Relaxed structures from a DFT study of Sb on Ge's site at the 30° Shockley partial in Ge (Fd-3m)

They can include metastable forms and reference structures, such as a clean host or a free molecule. Learned potentials proposed many of the starting structures, and made any amorphous part.

The defect in the dipole's cell (Ge575Sb, charge +1), relaxed in r2SCAN:
576
Lattice="21.4749 -19.7064 0.976 20.3655 19.7064 -0.8394 0 0 16.0607" pbc="T T T"
Ge 12.516 9.417 -0.333
Ge 28.771 10.255 -0.284
Ge 17.224 6.144 -0.162
Ge 26.49 6.967 -0.191
Ge 26.471 9.417 -0.201
Ge 14.855 10.231 -0.213
Ge 14.884 12.7 -0.187
Ge 21.936 2.861 -0.052
Ge 17.277 3.686 -0.093
Ge 24.237 3.69 -0.077
Ge 24.185 6.143 -0.136
Ge 19.545 6.958 -0.134
Ge 19.526 9.416 -0.149
Ge 21.845 10.234 -0.146
Ge 21.853 12.692 -0.116
Ge 17.223 13.514 -0.124
Ge 24.168 13.513 -0.145
Ge 24.205 15.97 -0.078
Ge 17.284 15.975 -0.045
Ge 19.624 16.807 -0.023
Ge 19.741 -0.418 0.087
Ge 15.198 0.404 0.073
Ge 22.038 0.406 0.066
Ge 28.975 0.496 0.073
Ge 12.933 -0.43 0.153
Ge 12.969 -2.901 0.285
Ge 26.879 -2.877 0.285
Ge 29.325 -6.961 0.435
Ge 10.748 -6.302 0.457
Ge 31.667 -6.126 0.543
Ge 10.741 -3.896 0.457
Ge 31.694 -3.636 0.522
Ge 8.41 -7.021 0.581
Ge 6.142 -2.896 0.7
Ge 34.057 -2.839 0.886
Ge 6.203 -0.41 0.876
Ge 3.948 0.427 0.974
Ge 41.297 -0.427 1.108
Ge 39.014 0.418 1.17
Ge 4.233 2.885 1.202
Ge 34.265 -0.388 1.347
Ge 6.602 3.685 1.282
Ge 6.647 6.152 1.37
Ge 34.567 3.772 1.492
Ge 34.586 6.211 1.536
Ge 8.997 6.935 1.582
Ge 11.349 10.256 1.648
Ge 32.262 3.001 1.72
Ge 13.712 6.134 1.749
Ge 29.957 7.014 1.668
Ge 29.944 9.453 1.691
Ge 9.599 -0.654 1.792
Ge 11.434 2.809 1.754
Ge 13.754 3.668 1.833
Ge 27.662 6.171 1.808
Ge 16.04 6.957 1.83
Ge 16.031 9.42 1.809
Ge 25.312 10.229 1.817
Ge 25.314 12.679 1.843
Ge 18.455 2.862 1.939
Ge 25.409 2.87 1.93
Ge 20.766 3.681 1.944
Ge 27.697 3.719 1.877
Ge 20.711 6.137 1.884
Ge 23.023 6.957 1.873
Ge 23.001 9.411 1.858
Ge 18.359 10.236 1.856
Ge 18.377 12.697 1.887
Ge 20.703 13.517 1.902
Ge 25.527 0.414 2.04
Ge 20.755 15.975 1.976
Ge 23.077 16.806 1.955
Ge 16.284 -0.421 2.134
Ge 23.234 -0.421 2.069
Ge 30.103 -0.405 2.071
Ge 11.748 0.382 2.133
Ge 18.583 0.408 2.093
Ge 18.767 -16.816 2.19
Ge 21.09 -15.986 2.169
Ge 21.139 -13.527 2.246
Ge 21.062 -3.693 2.212
Ge 16.42 -2.876 2.225
Ge 23.374 -2.875 2.22
Ge 16.528 -12.685 2.303
Ge 23.465 -12.71 2.263
Ge 16.525 -10.235 2.33
Ge 23.479 -10.249 2.297
Ge 18.837 -9.419 2.291
Ge 25.808 -9.438 2.346
Ge 18.81 -6.965 2.279
Ge 25.793 -6.974 2.327
Ge 14.173 -6.164 2.345
Ge 21.123 -6.149 2.27
Ge 14.127 -3.711 2.291
Ge 28.078 -3.692 2.334
Ge 28.123 -6.157 2.412
Ge 9.582 -3.011 2.431
Ge 30.398 -2.839 2.422
Ge 32.249 0.646 2.362
Ge 30.493 -10.286 2.515
Ge 11.897 -9.458 2.453
Ge 11.882 -7.02 2.477
Ge 32.85 -6.967 2.587
Ge 7.255 -6.217 2.609
Ge 7.277 -3.778 2.653
Ge 35.196 -6.171 2.786
Ge 7.578 0.374 2.8
Ge 35.247 -3.704 2.877
Ge 37.614 -2.898 2.948
Ge 2.833 -0.427 2.975
Ge 0.55 0.416 3.035
Ge 37.899 -0.439 3.169
Ge 35.643 0.401 3.268
Ge 7.801 2.822 3.271
Ge 35.702 2.887 3.444
Ge 10.176 6.077 3.626
Ge 33.431 7.015 3.563
Ge 10.172 3.581 3.687
Ge 31.098 3.89 3.689
Ge 31.093 6.297 3.687
Ge 12.511 6.933 3.729
Ge 12.518 9.416 3.685
Ge 28.788 10.24 3.729
Ge 26.499 6.976 3.824
Ge 26.477 9.425 3.814
Ge 14.854 10.237 3.805
Ge 14.877 12.708 3.834
Ge 14.948 2.852 3.885
Ge 28.869 2.897 3.87
Ge 17.269 3.678 3.925
Ge 24.245 3.687 3.936
Ge 17.217 6.138 3.855
Ge 24.196 6.143 3.877
Ge 19.539 6.956 3.882
Ge 19.525 9.415 3.865
Ge 21.844 10.235 3.868
Ge 21.86 12.694 3.897
Ge 17.217 13.516 3.899
Ge 24.178 13.515 3.867
Ge 24.227 15.973 3.932
Ge 28.896 0.426 4.025
Ge 21.944 2.863 3.962
Ge 17.273 15.977 3.981
Ge 19.609 16.807 4
Ge 19.786 -0.415 4.092
Ge 26.634 -0.418 4.088
Ge 15.072 0.401 4.122
Ge 22.082 0.408 4.072
Ge 22.222 -16.818 4.169
Ge 17.639 -15.979 4.222
Ge 24.561 -15.988 4.194
Ge 17.591 -3.696 4.233
Ge 19.893 -2.87 4.207
Ge 12.765 -0.456 4.231
Ge 17.673 -13.522 4.29
Ge 24.619 -13.527 4.274
Ge 19.988 -12.702 4.263
Ge 26.959 -12.718 4.342
Ge 19.993 -10.244 4.295
Ge 15.368 -9.42 4.347
Ge 22.313 -9.428 4.3
Ge 15.345 -6.971 4.34
Ge 22.289 -6.97 4.287
Ge 24.611 -6.158 4.318
Ge 17.65 -6.149 4.288
Ge 24.554 -3.7 4.251
Ge 12.971 -2.903 4.308
Ge 26.868 -2.866 4.296
Ge 13.069 -10.261 4.429
Ge 26.985 -10.248 4.368
Ge 29.334 -6.955 4.446
Ge 29.325 -9.438 4.492
Ge 10.7 -6.172 4.482
Ge 31.673 -6.103 4.546
Ge 10.683 -3.709 4.489
Ge 31.692 -3.609 4.491
Ge 8.407 -7.019 4.598
Ge 6.186 -2.925 4.706
Ge 6.401 -0.459 4.822
Ge 34.081 -2.857 4.878
Ge 4.1 0.407 4.938
Ge 32.317 0.639 4.929
Ge 34.455 -0.423 5.249
Ge 41.233 -0.428 5.168
Ge 38.949 0.415 5.239
Ge 4.256 2.876 5.205
Ge 6.617 3.677 5.277
Ge 6.657 6.147 5.373
Ge 34.59 3.781 5.471
Ge 34.595 6.217 5.543
Ge 32.295 2.995 5.592
Ge 9.002 6.935 5.592
Ge 29.951 7.025 5.732
Ge 29.942 9.46 5.733
Ge 11.346 10.266 5.661
Ge 11.403 2.791 5.784
Ge 13.702 6.12 5.769
Ge 27.659 6.166 5.825
Ge 16.033 6.948 5.846
Ge 16.029 9.414 5.822
Ge 25.31 10.229 5.832
Ge 30.273 -0.368 5.933
Ge 13.736 3.65 5.853
Ge 27.697 3.712 5.869
Ge 20.713 6.139 5.896
Ge 23.024 6.957 5.883
Ge 23 9.411 5.871
Ge 18.359 10.23 5.87
Ge 18.382 12.691 5.899
Ge 25.307 12.677 5.864
Ge 20.708 13.515 5.913
Ge 18.459 2.863 5.952
Ge 25.408 2.87 5.951
Ge 20.769 3.683 5.957
Ge 20.764 15.974 5.984
Ge 23.089 16.807 5.961
Ge 16.32 -0.422 6.1
Ge 23.218 -0.42 6.112
Ge 18.608 0.409 6.075
Ge 25.506 0.414 6.087
Ge 18.758 -16.817 6.212
Ge 21.083 -15.984 6.192
Ge 21.061 -3.693 6.229
Ge 16.424 -2.877 6.232
Ge 23.371 -2.873 6.235
Ge 21.135 -13.525 6.264
Ge 16.535 -12.681 6.311
Ge 23.461 -12.703 6.282
Ge 16.527 -10.232 6.344
Ge 23.481 -10.242 6.312
Ge 18.838 -9.417 6.308
Ge 18.81 -6.964 6.299
Ge 25.804 -6.963 6.34
Ge 21.122 -6.148 6.288
Ge 14.133 -3.714 6.312
Ge 28.102 -3.666 6.335
Ge 11.573 0.356 6.256
Ge 11.897 -9.461 6.44
Ge 25.812 -9.428 6.363
Ge 11.886 -7.025 6.44
Ge 14.179 -6.167 6.353
Ge 28.137 -6.138 6.419
Ge 30.434 -2.804 6.409
Ge 30.495 -10.285 6.528
Ge 32.841 -6.954 6.597
Ge 7.247 -6.222 6.63
Ge 9.549 -2.999 6.581
Ge 7.254 -3.786 6.702
Ge 35.185 -6.163 6.811
Ge 35.231 -3.693 6.903
Ge 2.903 -0.425 6.932
Ge 7.391 0.412 6.925
Ge 37.591 -2.888 6.973
Ge 0.619 0.417 7.004
Ge 37.756 -0.419 7.232
Ge 9.528 -0.648 7.256
Ge 35.459 0.451 7.342
Ge 7.764 2.845 7.305
Ge 35.663 2.918 7.463
Ge 10.167 6.082 7.645
Ge 33.435 7.018 7.574
Ge 10.153 3.588 7.708
Ge 31.152 3.717 7.672
Ge 31.14 6.177 7.688
Ge 12.506 6.934 7.744
Ge 12.517 9.416 7.695
Ge 28.77 10.259 7.745
Ge 26.488 6.971 7.834
Ge 26.47 9.419 7.828
Ge 14.855 10.232 7.817
Ge 14.884 12.702 7.841
Ge 29.065 0.453 7.938
Ge 14.963 2.852 7.897
Ge 28.868 2.902 7.869
Ge 17.277 3.686 7.938
Ge 24.238 3.689 7.948
Ge 17.224 6.144 7.869
Ge 24.185 6.143 7.893
Ge 19.545 6.959 7.897
Ge 19.526 9.416 7.882
Ge 21.845 10.235 7.885
Ge 21.854 12.693 7.915
Ge 17.223 13.514 7.906
Ge 24.168 13.514 7.886
Ge 21.937 2.861 7.978
Ge 17.285 15.975 7.983
Ge 24.206 15.97 7.953
Ge 19.625 16.807 8.007
Ge 19.739 -0.417 8.118
Ge 26.76 -0.413 8.061
Ge 15.197 0.404 8.104
Ge 22.036 0.406 8.094
Ge 22.238 -16.817 8.176
Ge 17.622 -15.98 8.241
Ge 24.576 -15.99 8.198
Ge 19.886 -2.871 8.224
Ge 12.933 -0.43 8.183
Ge 17.664 -13.521 8.307
Ge 24.627 -13.529 8.282
Ge 19.983 -12.702 8.28
Ge 19.994 -10.243 8.311
Ge 22.315 -9.425 8.316
Ge 22.297 -6.966 8.301
Ge 24.62 -6.151 8.33
Ge 17.639 -6.148 8.305
Ge 17.583 -3.693 8.25
Ge 24.563 -3.691 8.261
Ge 12.969 -2.9 8.316
Ge 26.885 -2.865 8.298
Ge 26.967 -12.725 8.351
Ge 26.987 -10.253 8.38
Ge 13.052 -10.242 8.444
Ge 15.363 -9.426 8.363
Ge 15.334 -6.975 8.358
Ge 29.325 -9.438 8.505
Ge 29.329 -6.953 8.458
Ge 10.748 -6.301 8.487
Ge 10.74 -3.895 8.488
Ge 31.673 -3.598 8.501
Ge 8.41 -7.018 8.611
Ge 31.664 -6.097 8.562
Ge 6.142 -2.896 8.731
Ge 34.045 -2.838 8.908
Ge 6.204 -0.41 8.907
Ge 3.948 0.428 9.005
Ge 41.303 -0.427 9.137
Ge 39.022 0.419 9.193
Ge 4.234 2.886 9.232
Ge 6.603 3.686 9.312
Ge 34.289 -0.39 9.359
Ge 6.648 6.153 9.399
Ge 34.574 3.777 9.515
Ge 34.59 6.216 9.563
Ge 8.997 6.936 9.611
Ge 32.264 3.026 9.723
Ge 29.956 7.022 9.692
Ge 29.943 9.459 9.72
Ge 11.349 10.259 9.672
Ge 9.599 -0.654 9.823
Ge 11.434 2.809 9.784
Ge 13.712 6.134 9.779
Ge 27.663 6.173 9.828
Ge 16.031 9.421 9.839
Ge 25.313 10.229 9.847
Ge 13.753 3.669 9.863
Ge 27.697 3.721 9.873
Ge 20.711 6.138 9.914
Ge 16.04 6.957 9.86
Ge 23.023 6.958 9.902
Ge 23.002 9.411 9.889
Ge 18.359 10.236 9.886
Ge 18.377 12.697 9.918
Ge 25.314 12.679 9.874
Ge 20.703 13.517 9.933
Ge 30.11 -0.401 10.017
Ge 25.538 0.414 10.04
Ge 18.455 2.862 9.97
Ge 25.411 2.871 9.956
Ge 20.766 3.682 9.974
Ge 20.755 15.975 10.007
Ge 23.077 16.806 9.986
Ge 23.241 -0.419 10.09
Ge 18.582 0.408 10.123
Ge 18.771 -16.815 10.217
Ge 21.093 -15.985 10.199
Ge 21.064 -3.691 10.241
Ge 23.377 -2.873 10.245
Ge 16.284 -0.42 10.165
Ge 11.748 0.382 10.164
Ge 21.14 -13.526 10.275
Ge 16.531 -12.682 10.332
Ge 23.467 -12.709 10.293
Ge 23.48 -10.247 10.326
Ge 18.839 -9.417 10.321
Ge 18.812 -6.964 10.309
Ge 21.125 -6.147 10.299
Ge 14.128 -3.71 10.321
Ge 28.081 -3.687 10.348
Ge 16.42 -2.875 10.256
Ge 32.257 0.66 10.307
Ge 16.527 -10.233 10.36
Ge 25.81 -9.435 10.375
Ge 25.797 -6.971 10.355
Ge 14.173 -6.163 10.375
Ge 28.127 -6.153 10.437
Ge 30.401 -2.829 10.432
Ge 30.493 -10.284 10.542
Ge 11.897 -9.455 10.482
Ge 11.882 -7.018 10.508
Ge 9.582 -3.01 10.462
Ge 32.849 -6.962 10.599
Ge 7.255 -6.216 10.64
Ge 7.277 -3.778 10.684
Ge 35.195 -6.17 10.814
Ge 7.578 0.374 10.831
Ge 35.245 -3.702 10.895
Ge 37.614 -2.897 10.975
Ge 2.833 -0.427 11.006
Ge 0.55 0.416 11.067
Ge 37.913 -0.44 11.194
Ge 35.661 0.403 11.285
Ge 7.801 2.822 11.302
Ge 35.706 2.891 11.469
Ge 33.435 7.02 11.59
Ge 10.172 3.581 11.717
Ge 31.106 3.906 11.702
Ge 10.176 6.078 11.656
Ge 31.094 6.311 11.712
Ge 12.517 9.418 11.712
Ge 12.511 6.934 11.758
Ge 26.501 6.973 11.85
Ge 26.477 9.423 11.844
Ge 14.853 10.237 11.834
Ge 28.788 10.239 11.76
Ge 28.844 0.481 11.909
Ge 14.948 2.853 11.915
Ge 28.864 2.945 11.884
Ge 17.217 6.139 11.886
Ge 24.196 6.143 11.906
Ge 19.539 6.956 11.913
Ge 19.525 9.415 11.896
Ge 21.845 10.235 11.899
Ge 14.876 12.709 11.862
Ge 21.86 12.694 11.928
Ge 17.216 13.516 11.929
Ge 24.178 13.514 11.899
Ge 21.945 2.863 11.991
Ge 17.269 3.679 11.955
Ge 24.246 3.688 11.96
Ge 17.27 15.978 12.011
Ge 24.226 15.973 11.963
Ge 19.608 16.807 12.03
Ge 19.789 -0.414 12.12
Ge 26.613 -0.423 12.106
Ge 22.087 0.409 12.096
Ge 22.222 -16.818 12.199
Ge 24.561 -15.989 12.224
Ge 19.895 -2.869 12.236
Ge 15.072 0.401 12.153
Ge 17.643 -15.976 12.25
Ge 17.675 -13.519 12.319
Ge 24.62 -13.528 12.304
Ge 19.991 -12.7 12.293
Ge 19.994 -10.242 12.325
Ge 22.314 -9.427 12.33
Ge 22.29 -6.969 12.317
Ge 24.613 -6.158 12.346
Ge 17.651 -6.148 12.318
Ge 17.592 -3.695 12.263
Ge 24.553 -3.699 12.279
Ge 12.971 -2.903 12.338
Ge 26.872 -2.871 12.313
Ge 12.765 -0.456 12.262
Ge 26.96 -12.719 12.372
Ge 26.984 -10.249 12.397
Ge 15.37 -9.418 12.377
Ge 15.345 -6.969 12.37
Ge 13.07 -10.256 12.458
Ge 29.325 -9.441 12.521
Ge 29.333 -6.957 12.471
Ge 10.7 -6.172 12.513
Ge 10.683 -3.709 12.52
Ge 31.704 -3.627 12.491
Ge 8.407 -7.02 12.629
Ge 31.678 -6.12 12.568
Ge 6.185 -2.926 12.737
Ge 32.442 0.719 12.842
Ge 34.086 -2.866 12.908
Ge 6.401 -0.459 12.853
Ge 4.1 0.406 12.969
Ge 41.231 -0.427 13.2
Ge 4.256 2.875 13.236
Ge 34.502 -0.439 13.277
Ge 38.946 0.416 13.272
Ge 6.617 3.676 13.307
Ge 6.657 6.146 13.404
Ge 34.605 3.795 13.501
Ge 32.301 3.035 13.618
Ge 34.599 6.229 13.573
Ge 9.002 6.934 13.622
Ge 11.347 10.261 13.691
Ge 11.403 2.791 13.814
Ge 13.701 6.122 13.799
Ge 29.953 7.021 13.764
Ge 29.943 9.458 13.765
Ge 13.736 3.651 13.884
Ge 27.69 3.714 13.9
Ge 20.713 6.138 13.926
Ge 27.659 6.169 13.857
Ge 16.033 6.949 13.876
Ge 23.025 6.956 13.913
Ge 16.028 9.414 13.852
Ge 23.001 9.41 13.902
Ge 18.358 10.23 13.9
Ge 25.311 10.226 13.863
Ge 18.381 12.691 13.929
Ge 25.308 12.675 13.894
Ge 20.707 13.515 13.944
Sb 30.29 -0.364 13.982
Ge 18.46 2.863 13.982
Ge 25.401 2.874 13.981
Ge 20.77 3.683 13.986
Ge 20.763 15.974 14.014
Ge 23.088 16.807 13.991
Ge 16.322 -0.422 14.13
Ge 23.215 -0.421 14.14
Ge 18.611 0.409 14.105
Ge 25.502 0.42 14.113
Ge 18.757 -16.816 14.243
Ge 21.082 -15.985 14.223
Ge 21.134 -13.526 14.295
Ge 16.54 -12.676 14.342
Ge 23.46 -12.706 14.312
Ge 23.478 -10.245 14.343
Ge 18.84 -9.416 14.339
Ge 18.81 -6.963 14.329
Ge 21.123 -6.148 14.318
Ge 14.134 -3.714 14.342
Ge 21.061 -3.692 14.259
Ge 16.425 -2.877 14.262
Ge 23.372 -2.874 14.265
Ge 11.573 0.356 14.286
Ge 16.529 -10.228 14.375
Ge 25.809 -9.436 14.393
Ge 25.795 -6.972 14.371
Ge 14.179 -6.167 14.383
Ge 28.066 -3.692 14.369
Ge 11.898 -9.462 14.47
Ge 11.886 -7.025 14.471
Ge 28.13 -6.162 14.451
Ge 30.446 -2.98 14.469
Ge 30.494 -10.287 14.558
Ge 32.843 -6.959 14.628
Ge 9.549 -3 14.611
Ge 7.247 -6.223 14.661
Ge 7.254 -3.787 14.732
Ge 35.186 -6.167 14.842
Ge 35.232 -3.697 14.938
Ge 37.591 -2.887 15.004
Ge 2.901 -0.425 14.963
Ge 0.616 0.416 15.036
Ge 7.392 0.412 14.955
Ge 9.528 -0.648 15.287
Ge 37.749 -0.418 15.267
Ge 7.764 2.844 15.335
Ge 35.449 0.454 15.391
Ge 35.659 2.921 15.5
Ge 33.436 7.016 15.607
Ge 10.153 3.588 15.739
Ge 31.161 3.702 15.725
Ge 10.167 6.081 15.676
Ge 31.141 6.169 15.722
Ge 12.505 6.934 15.775
Ge 14.963 2.852 15.927
Ge 28.858 2.937 15.916
Ge 26.706 -0.429 16.107
Ge 22.236 -16.818 16.207
Ge 24.574 -15.991 16.228
Ge 17.62 -15.981 16.273
Ge 17.663 -13.522 16.339
Ge 24.625 -13.53 16.312
Ge 19.982 -12.703 16.311
Ge 19.993 -10.245 16.342
Ge 22.313 -9.428 16.347
Ge 22.293 -6.969 16.332
Ge 17.639 -6.149 16.335
Ge 17.583 -3.693 16.281
Ge 24.555 -3.696 16.294
Ge 19.886 -2.872 16.254
Ge 26.966 -12.728 16.382
Ge 26.985 -10.257 16.412
Ge 15.362 -9.427 16.394
Ge 15.333 -6.976 16.389
Ge 24.616 -6.156 16.363
Ge 13.051 -10.243 16.475
Ge 29.323 -9.445 16.537
